Relaxed crystal structures

RuGa15Bi8P8 (C2), relaxed in r2SCAN+rVV10:
{"group": "C2", "cell": {"a": 11.743, "b": 11.763, "c": 12.909, "beta": 116.97}, "sites": [["Ru", "2a", 0, 0, 0], ["Ga", "2a", 0, 0.501, 0], ["Ga", "2b", 0, 0.2495, 0.5], ["Ga", "2b", 0, 0.7497, 0.5], ["Ga", "4c", 0.0984, 0.776, 0.248], ["Ga", "4c", 0.0999, 0.0235, 0.7515], ["Ga", "4c", 0.0998, 0.2729, 0.248], ["Ga", "4c", 0.1037, 0.5241, 0.7517], ["Ga", "4c", 0.246, 0.8027, 0.0012], ["Ga", "4c", 0.2473, 0.5476, 0.4983], ["Bi", "4c", 0.1817, 0.1473, 0.1165], ["Bi", "4c", 0.1879, 0.3981, 0.6252], ["Bi", "4c", 0.1884, 0.6492, 0.1261], ["Bi", "4c", 0.1877, 0.8979, 0.6265], ["P", "4c", 0.0588, 0.9049, 0.8804], ["P", "4c", 0.0602, 0.6496, 0.3732], ["P", "4c", 0.063, 0.3991, 0.8752], ["P", "4c", 0.064, 0.1478, 0.3752]]}

RuGa15Bi8P8 (P1), relaxed in HSEsol:
{"group": "P1", "cell": {"a": 8.251, "b": 12.821, "c": 8.315, "alpha": 71, "beta": 89.98, "gamma": 108.68}, "sites": [["Ru", "1a", 0.033, 0.1166, 0.2151], ["Ga", "1a", 0.4101, 0.372, 0.7911], ["Ga", "1a", 0.0881, 0.1267, 0.654], ["Ga", "1a", 0.9606, 0.3724, 0.8381], ["Ga", "1a", 0.2887, 0.6256, 0.4602], ["Ga", "1a", 0.6652, 0.8756, 0.0406], ["Ga", "1a", 0.3376, 0.6264, 0.9132], ["Ga", "1a", 0.2086, 0.8773, 0.088], ["Ga", "1a", 0.5402, 0.1241, 0.7105], ["Ga", "1a", 0.9155, 0.3715, 0.284], ["Ga", "1a", 0.5934, 0.1248, 0.1643], ["Ga", "1a", 0.4582, 0.3729, 0.3337], ["Ga", "1a", 0.7889, 0.6248, 0.9616], ["Ga", "1a", 0.1625, 0.8754, 0.5385], ["Ga", "1a", 0.8309, 0.6203, 0.4157], ["Ga", "1a", 0.7153, 0.8766, 0.5845], ["Bi", "1a", 0.0022, 0.0098, -0.0057], ["Bi", "1a", 0.8765, 0.2512, 0.6228], ["Bi", "1a", 0.25, 0.5013, 0.2485], ["Bi", "1a", 0.1245, 0.752, 0.8761], ["Bi", "1a", 0.4992, -0.0008, 0.4995], ["Bi", "1a", 0.3595, 0.2411, 0.1296], ["Bi", "1a", 0.7472, 0.4974, 0.7549], ["Bi", "1a", 0.6249, 0.7499, 0.3765], ["P", "1a", 0.0028, 0.0049, 0.4911], ["P", "1a", 0.3755, 0.2501, 0.6237], ["P", "1a", 0.2494, 0.5005, 0.7507], ["P", "1a", 0.6271, 0.7517, 0.874], ["P", "1a", 0.4991, 0, 0.0016], ["P", "1a", 0.8908, 0.243, 0.1261], ["P", "1a", 0.7489, 0.4969, 0.2481], ["P", "1a", 0.1201, 0.7494, 0.376]]}

ZrGa15Bi8P8 (C2), relaxed in r2SCAN+rVV10:
{"group": "C2", "cell": {"a": 11.826, "b": 11.737, "c": 13.05, "beta": 116.4}, "sites": [["Zr", "2a", 0, 0, 0], ["Ga", "2a", 0, 0.4637, 0], ["Ga", "2b", 0, 0.2119, 0.5], ["Ga", "2b", 0, 0.7142, 0.5], ["Ga", "4c", 0.1352, 0.4361, 0.742], ["Ga", "4c", 0.1478, 0.6905, 0.2495], ["Ga", "4c", 0.1509, 0.9372, 0.7542], ["Ga", "4c", 0.1561, 0.1951, 0.2571], ["Ga", "4c", 0.243, 0.6664, 0.9976], ["Ga", "4c", 0.2432, 0.9188, 0.4932], ["Bi", "4c", 0.0573, 0.0661, 0.3695], ["Bi", "4c", 0.0598, 0.8195, 0.8809], ["Bi", "4c", 0.0605, 0.3105, 0.8767], ["Bi", "4c", 0.0705, 0.5649, 0.3804], ["P", "4c", 0.1838, 0.8199, 0.6204], ["P", "4c", 0.1854, 0.5641, 0.1248], ["P", "4c", 0.1872, 0.3137, 0.6245], ["P", "4c", 0.2151, 0.0742, 0.1444]]}

NbGa15Bi8P8 (C2), relaxed in r2SCAN+rVV10:
{"group": "C2", "cell": {"a": 11.767, "b": 11.792, "c": 13.021, "beta": 116.7}, "sites": [["Nb", "2a", 0, 0, 0], ["Ga", "2a", 0, 0.4891, 0], ["Ga", "2b", 0, 0.2394, 0.5], ["Ga", "2b", 0, 0.7405, 0.5], ["Ga", "4c", 0.1431, 0.4649, 0.7463], ["Ga", "4c", 0.1487, 0.7149, 0.2499], ["Ga", "4c", 0.1496, 0.9659, 0.751], ["Ga", "4c", 0.1532, 0.2203, 0.2542], ["Ga", "4c", 0.246, 0.9435, 0.4957], ["Ga", "4c", 0.2498, 0.6897, 0.9991], ["Bi", "4c", 0.0605, 0.0928, 0.3725], ["Bi", "4c", 0.062, 0.3396, 0.8752], ["Bi", "4c", 0.0641, 0.8397, 0.8765], ["Bi", "4c", 0.0666, 0.5907, 0.3784], ["P", "4c", 0.1851, 0.8445, 0.6219], ["P", "4c", 0.1866, 0.5904, 0.1244], ["P", "4c", 0.188, 0.3404, 0.6253], ["P", "4c", 0.197, 0.0948, 0.1346]]}

OsGa15Bi8P8 (C2), relaxed in r2SCAN+rVV10:
{"group": "C2", "cell": {"a": 11.745, "b": 11.778, "c": 12.903, "beta": 116.88}, "sites": [["Os", "2a", 0, 0, 0], ["Ga", "2a", 0, 0.4989, 0], ["Ga", "2b", 0, 0.2475, 0.5], ["Ga", "2b", 0, 0.7476, 0.5], ["Ga", "4c", 0.0993, 0.0214, 0.752], ["Ga", "4c", 0.099, 0.7732, 0.2482], ["Ga", "4c", 0.1, 0.2715, 0.2486], ["Ga", "4c", 0.1027, 0.5218, 0.7508], ["Ga", "4c", 0.2459, 0.8009, 0.0021], ["Ga", "4c", 0.2479, 0.5455, 0.4985], ["Bi", "4c", 0.1838, 0.1463, 0.1179], ["Bi", "4c", 0.1872, 0.896, 0.6266], ["Bi", "4c", 0.1879, 0.3958, 0.6251], ["Bi", "4c", 0.1887, 0.6466, 0.1262], ["P", "4c", 0.0574, 0.9028, 0.8813], ["P", "4c", 0.0608, 0.6473, 0.3737], ["P", "4c", 0.0629, 0.397, 0.8751], ["P", "4c", 0.0639, 0.1458, 0.3751]]}

RhGa15Bi8P8 (C2), relaxed in r2SCAN+rVV10:
{"group": "C2", "cell": {"a": 11.792, "b": 11.569, "c": 12.896, "beta": 115.88}, "sites": [["Rh", "2a", 0, 0, 0], ["Ga", "2a", 0, 0.467, 0], ["Ga", "2b", 0, 0.2197, 0.5], ["Ga", "2b", 0, 0.7218, 0.5], ["Ga", "4c", 0.1356, 0.4434, 0.7437], ["Ga", "4c", 0.1485, 0.9501, 0.7554], ["Ga", "4c", 0.1509, 0.7029, 0.2468], ["Ga", "4c", 0.1556, 0.1874, 0.2476], ["Ga", "4c", 0.2458, 0.6714, 0.9956], ["Ga", "4c", 0.2464, 0.9228, 0.5036], ["Bi", "4c", 0.0556, 0.8331, 0.8869], ["Bi", "4c", 0.0579, 0.3121, 0.8738], ["Bi", "4c", 0.0619, 0.0702, 0.3741], ["Bi", "4c", 0.0678, 0.575, 0.3751], ["P", "4c", 0.185, 0.3225, 0.621], ["P", "4c", 0.1851, 0.5712, 0.1229], ["P", "4c", 0.1852, 0.8189, 0.6309], ["P", "4c", 0.1986, 0.0567, 0.1282]]}

IrGa15Bi8P8 (C2), relaxed in r2SCAN+rVV10:
{"group": "C2", "cell": {"a": 11.792, "b": 11.614, "c": 12.915, "beta": 116.13}, "sites": [["Ir", "2a", 0, 0, 0], ["Ga", "2a", 0, 0.4786, 0], ["Ga", "2b", 0, 0.2307, 0.5], ["Ga", "2b", 0, 0.7325, 0.5], ["Ga", "4c", 0.138, 0.4556, 0.7448], ["Ga", "4c", 0.1488, 0.9598, 0.754], ["Ga", "4c", 0.1515, 0.7118, 0.2474], ["Ga", "4c", 0.1539, 0.1997, 0.2478], ["Ga", "4c", 0.2466, 0.9335, 0.5026], ["Ga", "4c", 0.2496, 0.1805, 0.0025], ["Bi", "4c", 0.0585, 0.3256, 0.8734], ["Bi", "4c", 0.0585, 0.8395, 0.8846], ["Bi", "4c", 0.0616, 0.0814, 0.3741], ["Bi", "4c", 0.0672, 0.5855, 0.3754], ["P", "4c", 0.1857, 0.3336, 0.6221], ["P", "4c", 0.1861, 0.5819, 0.123], ["P", "4c", 0.1859, 0.8298, 0.6296], ["P", "4c", 0.1929, 0.0677, 0.1266]]}

AuGa15Bi8P8 (C2), relaxed in r2SCAN+rVV10:
{"group": "C2", "cell": {"a": 11.713, "b": 11.762, "c": 12.923, "beta": 115.86}, "sites": [["Au", "2a", 0, 0, 0], ["Ga", "2a", 0, 0.4633, 0], ["Ga", "2b", 0, 0.213, 0.5], ["Ga", "2b", 0, 0.7151, 0.5], ["Ga", "4c", 0.1404, 0.4382, 0.7452], ["Ga", "4c", 0.1449, 0.9389, 0.7558], ["Ga", "4c", 0.1511, 0.6912, 0.2486], ["Ga", "4c", 0.1557, 0.1926, 0.2521], ["Ga", "4c", 0.2449, 0.9183, 0.4983], ["Ga", "4c", 0.2496, 0.6639, 0.9983], ["Bi", "4c", 0.0568, 0.8145, 0.8854], ["Bi", "4c", 0.0611, 0.0664, 0.3714], ["Bi", "4c", 0.0606, 0.311, 0.8752], ["Bi", "4c", 0.0669, 0.5655, 0.3773], ["P", "4c", 0.1829, 0.8176, 0.6253], ["P", "4c", 0.1864, 0.3143, 0.6228], ["P", "4c", 0.1887, 0.5622, 0.1245], ["P", "4c", 0.2001, 0.0638, 0.1354]]}

AgGa15Bi8P8 (C2), relaxed in r2SCAN+rVV10:
{"group": "C2", "cell": {"a": 11.706, "b": 11.785, "c": 12.897, "beta": 115.64}, "sites": [["Ag", "2a", 0, 0, 0], ["Ga", "2a", 0, 0.4648, 0], ["Ga", "2b", 0, 0.2159, 0.5], ["Ga", "2b", 0, 0.7172, 0.5], ["Ga", "4c", 0.1399, 0.4416, 0.7448], ["Ga", "4c", 0.144, 0.9414, 0.757], ["Ga", "4c", 0.1521, 0.6922, 0.2492], ["Ga", "4c", 0.1567, 0.1963, 0.2523], ["Ga", "4c", 0.2434, 0.9208, 0.4974], ["Ga", "4c", 0.2483, 0.6663, 0.9975], ["Bi", "4c", 0.0549, 0.8146, 0.8858], ["Bi", "4c", 0.0609, 0.0694, 0.3708], ["Bi", "4c", 0.0611, 0.3128, 0.8751], ["Bi", "4c", 0.0684, 0.5668, 0.3786], ["P", "4c", 0.1818, 0.8206, 0.6253], ["P", "4c", 0.1865, 0.3166, 0.623], ["P", "4c", 0.1887, 0.5635, 0.1241], ["P", "4c", 0.2029, 0.0682, 0.1374]]}
